Relaxed crystal structures

SiTeS4 (I4/mcm), relaxed in r2SCAN+rVV10:
{"group": "I4/mcm", "cell": {"a": 6.716, "c": 12.915}, "sites": [["Si", "4b", 0, 0.5, 0.25], ["Te", "4a", 0, 0, 0.25], ["S", "16l", 0.1699, 0.6699, 0.142]]}

SiTeS4 (C2221), relaxed in r2SCAN+rVV10:
{"group": "C222_1", "cell": {"a": 6.174, "b": 11.029, "c": 9.643}, "sites": [["Si", "4a", 0.0383, 0, 0], ["Te", "4b", 0, -0.1835, 0.25], ["S", "8c", 0.2582, -0.0356, 0.1693], ["S", "8c", -0.1481, -0.1585, -0.0047]]}

SiTeS4 (P-1), relaxed in r2SCAN+rVV10:
{"group": "P-1", "cell": {"a": 5.727, "b": 6.452, "c": 11.641, "alpha": 61.41, "beta": 70.67, "gamma": 61.16}, "sites": [["Si", "2i", -0.0681, 0.011, 0.1239], ["Te", "2i", -0.2964, 0.2549, 0.375], ["S", "2i", 0.1224, 0.2173, -0.0569], ["S", "2i", -0.4423, 0.2083, 0.2134], ["S", "2i", 0.2334, -0.1796, 0.2549], ["S", "2i", -0.0104, -0.1976, 0.4342]]}

SiTeS4 (P1), relaxed in r2SCAN+rVV10:
{"group": "P1", "cell": {"a": 44.379, "b": 7.785, "c": 5.824, "alpha": 89.72, "beta": 89.43, "gamma": 90.72}, "sites": [["Si", "1a", 0.0163, 0.135, 0.086], ["Si", "1a", 0.0163, 0.365, 0.5855], ["Si", "1a", -0.017, 0.863, 0.9141], ["Si", "1a", -0.017, 0.6331, 0.4145], ["Si", "1a", 0.1519, 0.1453, 0.824], ["Si", "1a", 0.1519, 0.3745, 0.3247], ["Si", "1a", 0.1189, 0.8725, 0.6507], ["Si", "1a", 0.1188, 0.6432, 0.1513], ["Si", "1a", -0.1194, 0.1247, 0.3526], ["Si", "1a", -0.1193, 0.3548, 0.851], ["Si", "1a", -0.1533, 0.8533, 0.1835], ["Si", "1a", -0.153, 0.6225, 0.6824], ["Te", "1a", 0.2456, 0.4066, 0.2138], ["Te", "1a", 0.2457, 0.1575, 0.8819], ["Te", "1a", 0.2862, 0.2848, 0.5453], ["Te", "1a", 0.2945, 0.9143, 0.216], ["Te", "1a", 0.2943, 0.6587, 0.8704], ["Te", "1a", 0.336, 0.7892, 0.5405], ["Te", "1a", 0.344, 0.4267, 0.2075], ["Te", "1a", 0.3445, 0.1543, 0.8714], ["Te", "1a", 0.3837, 0.2948, 0.5358], ["Te", "1a", 0.3964, 0.9254, 0.2028], ["Te", "1a", 0.3956, 0.6576, 0.8757], ["Te", "1a", 0.4333, 0.7943, 0.5367], ["S", "1a", 0.0306, 0.8937, 0.952], ["S", "1a", 0.0306, 0.6087, 0.4497], ["S", "1a", -0.0313, 0.1043, 0.0481], ["S", "1a", -0.0313, 0.3894, 0.5504], ["S", "1a", 0.0339, 0.1415, 0.4261], ["S", "1a", 0.0341, 0.3608, 0.925], ["S", "1a", -0.0346, 0.8565, 0.574], ["S", "1a", -0.0348, 0.6373, 0.0751], ["S", "1a", 0.1664, 0.9043, 0.6905], ["S", "1a", 0.1664, 0.6174, 0.1877], ["S", "1a", 0.1044, 0.1138, 0.783], ["S", "1a", 0.1043, 0.4001, 0.2872], ["S", "1a", 0.1687, 0.1487, 0.1662], ["S", "1a", 0.1696, 0.3715, 0.664], ["S", "1a", 0.1013, 0.8665, 0.3107], ["S", "1a", 0.1011, 0.6469, 0.8117], ["S", "1a", -0.1057, 0.8825, 0.2182], ["S", "1a", -0.1054, 0.599, 0.7145], ["S", "1a", -0.167, 0.0955, 0.3187], ["S", "1a", -0.1668, 0.3781, 0.817], ["S", "1a", -0.1016, 0.1315, 0.6919], ["S", "1a", -0.1016, 0.3503, 0.1908], ["S", "1a", -0.171, 0.8442, 0.8433], ["S", "1a", -0.1716, 0.6289, 0.3452], ["S", "1a", 0.5289, 0.3196, 0.4365], ["S", "1a", 0.5205, 0.5366, 0.2451], ["S", "1a", 0.4762, 0.5309, 0.1407], ["S", "1a", 0.4764, 0.4392, -0.1909], ["S", "1a", 0.4599, 0.1919, -0.1865], ["S", "1a", 0.4953, 0.0219, -0.1764], ["S", "1a", 0.5064, -0.0279, 0.1573], ["S", "1a", 0.5434, 0.1246, 0.2298], ["S", "1a", 0.6467, 0.7458, 0.301], ["S", "1a", 0.6582, 0.9396, 0.0756], ["S", "1a", 0.6206, 1.0863, 0.0204], ["S", "1a", 0.6038, 1.024, -0.2961], ["S", "1a", 0.5692, 0.8472, -0.2537], ["S", "1a", 0.5851, 0.6011, -0.269], ["S", "1a", 0.5921, 0.5137, 0.0601], ["S", "1a", 0.6377, 0.5245, 0.1211], ["S", "1a", 0.7588, 0.3166, 0.1724], ["S", "1a", 0.7534, 0.5336, -0.0235], ["S", "1a", 0.7082, 0.5478, -0.0969], ["S", "1a", 0.701, 0.4528, -0.4204], ["S", "1a", 0.6848, 0.205, -0.3957], ["S", "1a", 0.7194, 0.0334, -0.4325], ["S", "1a", 0.7348, -0.0313, -0.112], ["S", "1a", 0.7717, 0.1195, -0.0394]]}

SiTeS4 (P21/c), relaxed in r2SCAN+rVV10:
{"group": "P2_1/c", "cell": {"a": 11.962, "b": 8.139, "c": 6.181, "beta": 94.47}, "sites": [["Si", "4e", 0.0607, 0.1372, 0.0737], ["Te", "4e", 0.51, 0.1275, 0.2388], ["S", "4e", 0.116, -0.1012, -0.0225], ["S", "4e", 0.126, 0.1552, 0.41], ["S", "4e", 0.6303, 0.155, 0.5979], ["S", "4e", 0.6303, 0.5913, 0.636]]}

TeS2 (P21/c), no spin, relaxed in r2SCAN+rVV10:
{"group": "P2_1/c", "cell": {"a": 5.717, "b": 8.356, "c": 6.546, "beta": 90.26}, "sites": [["Te", "4e", 0.0024, 0.1325, 0.2239], ["S", "4e", 0.2493, 0.1649, 0.5527], ["S", "4e", 0.2601, 0.5821, 0.6285]]}

SiTeS4 (C2/m), relaxed in r2SCAN+rVV10:
{"group": "C2/m", "cell": {"a": 11.459, "b": 7.978, "c": 6.291, "beta": 92.51}, "sites": [["Si", "4i", 0.2061, 0, 0.8143], ["Te", "4g", 0, 0.2426, 0], ["S", "4i", 0.1455, 0, 0.1422], ["S", "4i", 0.391, 0, 0.7733], ["S", "8j", 0.1398, 0.2238, 0.6822]]}

SiTeS4 (P-1), relaxed in r2SCAN+rVV10:
{"group": "P-1", "cell": {"a": 7.059, "b": 6.669, "c": 9.019, "alpha": 61.66, "beta": 92.9, "gamma": 117.09}, "sites": [["Si", "2i", 0.0696, 0.0006, 0.1984], ["Te", "2i", 0.3398, 0.3227, 0.437], ["S", "2i", 0.2467, 0.3561, -0.0433], ["S", "2i", -0.006, -0.3439, 0.1899], ["S", "2i", 0.2956, -0.0045, 0.3604], ["S", "2i", -0.2148, 0.0055, 0.2608]]}

SiTeS4 (P21/c), relaxed in r2SCAN+rVV10:
{"group": "P2_1/c", "cell": {"a": 6.778, "b": 9.296, "c": 11.204, "beta": 123.8}, "sites": [["Si", "4e", 0.0223, 0.145, 0.0395], ["Te", "4e", 0.1822, 0.0274, 0.3879], ["S", "4e", 0.1471, 0.6773, 0.0975], ["S", "4e", 0.2179, 0.2257, 0.2538], ["S", "4e", 0.2292, 0.0142, 0.9895], ["S", "4e", 0.4887, 0.132, 0.6062]]}
